Relaxed structures: Zn0.375Cd0.625Se/Zn0.375Mg0.625Se on Zn0.625Cd0.375Se(001)

Each layer is strained to the substrate's lattice, and an alloy is one quasirandom cell.

Bulk Zn0.375Mg0.625Se, strained in its (001) plane (10 Mg, 16 Se and 6 Zn atoms), relaxed in r2SCAN+rVV10:
32
Lattice="8.235 0 0 0 8.235 0 0 0 11.6674" pbc="T T T"
Mg 4.119 0.02 0.743
Zn 0.013 0.036 0.768
Mg 0 4.114 0.795
Mg 4.118 4.07 0.792
Se 2.004 0.059 2.207
Se 6.241 0.059 2.198
Se 2.059 4.062 2.298
Se 6.176 4.066 2.298
Zn 2.03 2.029 3.681
Zn 6.204 2.028 3.673
Mg 2.046 6.207 3.69
Mg 6.188 6.213 3.692
Se 4.12 1.978 5.025
Se 8.232 2.052 5.104
Se -0.001 6.179 5.2
Se 4.117 6.226 5.151
Zn 0.005 0.019 6.524
Zn 4.127 0.021 6.514
Mg 4.117 4.066 6.522
Zn 8.221 4.095 6.516
Se 2.065 0.011 7.891
Se 6.18 0.01 7.896
Se 1.988 4.108 7.946
Se 6.236 4.122 7.961
Mg 2.029 2.045 9.432
Mg 6.207 2.047 9.431
Mg 2.031 6.191 9.431
Mg 6.188 6.205 9.462
Se 4.119 2.061 10.893
Se 4.104 6.154 10.948
Se 0.002 2.017 10.983
Se 0.002 6.248 11.014

A superlattice of the two layers (15 Cd, 15 Mg, 48 Se and 18 Zn atoms), relaxed in r2SCAN:
96
Lattice="8.235 0 0 0 8.235 0 0 0 35.7849" pbc="T T T"
Cd 4.115 0.074 0.838
Zn 8.232 0.091 0.809
Cd 4.116 4.03 0.809
Cd 8.233 4.053 0.817
Se 1.932 0.14 2.313
Se 6.297 0.14 2.314
Se 2.06 3.992 2.447
Se 6.171 3.993 2.448
Cd 2.008 6.223 3.83
Cd 6.218 6.224 3.83
Zn 2.018 2.025 3.891
Zn 6.211 2.026 3.892
Se 4.114 1.932 5.214
Se 8.231 2.054 5.34
Se 4.113 6.279 5.385
Se 8.231 6.168 5.51
Zn 4.11 0.031 6.776
Zn 8.228 0.031 6.78
Cd 4.114 4.057 6.792
Zn 8.231 4.072 6.794
Se 2.052 0.015 8.138
Se 6.169 0.014 8.138
Se 1.935 4.113 8.277
Se 6.292 4.112 8.277
Cd 2.004 2.013 9.845
Cd 6.223 2.012 9.845
Cd 2.005 6.232 9.85
Cd 6.222 6.231 9.849
Se 4.114 2.06 11.391
Se 4.114 6.17 11.431
Se 8.231 1.935 11.537
Se 8.231 6.309 11.578
Cd 4.115 0.02 13.039
Cd 4.116 4.091 13.048
Cd 8.233 4.102 13.024
Zn 8.231 0.031 13.069
Se 1.955 0.095 14.55
Se 6.274 0.096 14.551
Se 2.046 4.023 14.669
Se 6.186 4.024 14.67
Zn 2.029 2.024 16.079
Zn 6.206 2.024 16.081
Cd 2.026 6.216 16.117
Cd 6.209 6.217 16.118
Se 4.118 2.033 17.415
Se 0.002 1.995 17.506
Se 4.117 6.172 17.707
Se 0.001 6.232 17.793
Mg 4.119 4.019 19.047
Zn 0.01 0.084 19.072
Mg 4.122 0.077 19.055
Mg 0.002 4.029 19.082
Se 2.005 0.086 20.506
Se 6.241 0.087 20.501
Se 2.069 4.031 20.569
Se 6.17 4.032 20.568
Mg 2.04 6.196 21.946
Mg 6.201 6.199 21.944
Zn 2.036 2.033 21.998
Zn 6.203 2.032 21.994
Se 4.121 1.996 23.34
Se 0.001 2.055 23.41
Se 4.122 6.233 23.4
Se 0.003 6.171 23.468
Zn 0.013 0.009 24.808
Zn 4.132 0.014 24.792
Mg 4.118 4.102 24.805
Zn 8.228 4.101 24.814
Se 2.073 0.006 26.174
Se 6.184 0.005 26.175
Se 1.998 4.114 26.239
Se 6.233 4.115 26.245
Mg 2.041 2.039 27.712
Mg 6.202 2.038 27.713
Mg 2.041 6.197 27.715
Mg 6.199 6.2 27.722
Se 0.005 2.002 29.245
Se 4.121 2.071 29.18
Se 4.119 6.162 29.208
Se 0.005 6.239 29.269
Zn 0.013 0.02 30.696
Mg 4.123 0.015 30.673
Mg 0.002 4.104 30.701
Mg 4.119 4.097 30.727
Se 2.012 0.032 32.129
Se 6.237 0.032 32.125
Se 2.041 4.087 32.221
Se 6.196 4.089 32.22
Zn 2.024 2.028 33.566
Zn 6.211 2.028 33.562
Mg 2.019 6.207 33.659
Mg 6.216 6.21 33.658
Se 4.118 2.038 34.87
Se -0.001 1.961 34.988
Se 4.118 6.178 35.084
Se -0.001 6.297 35.213
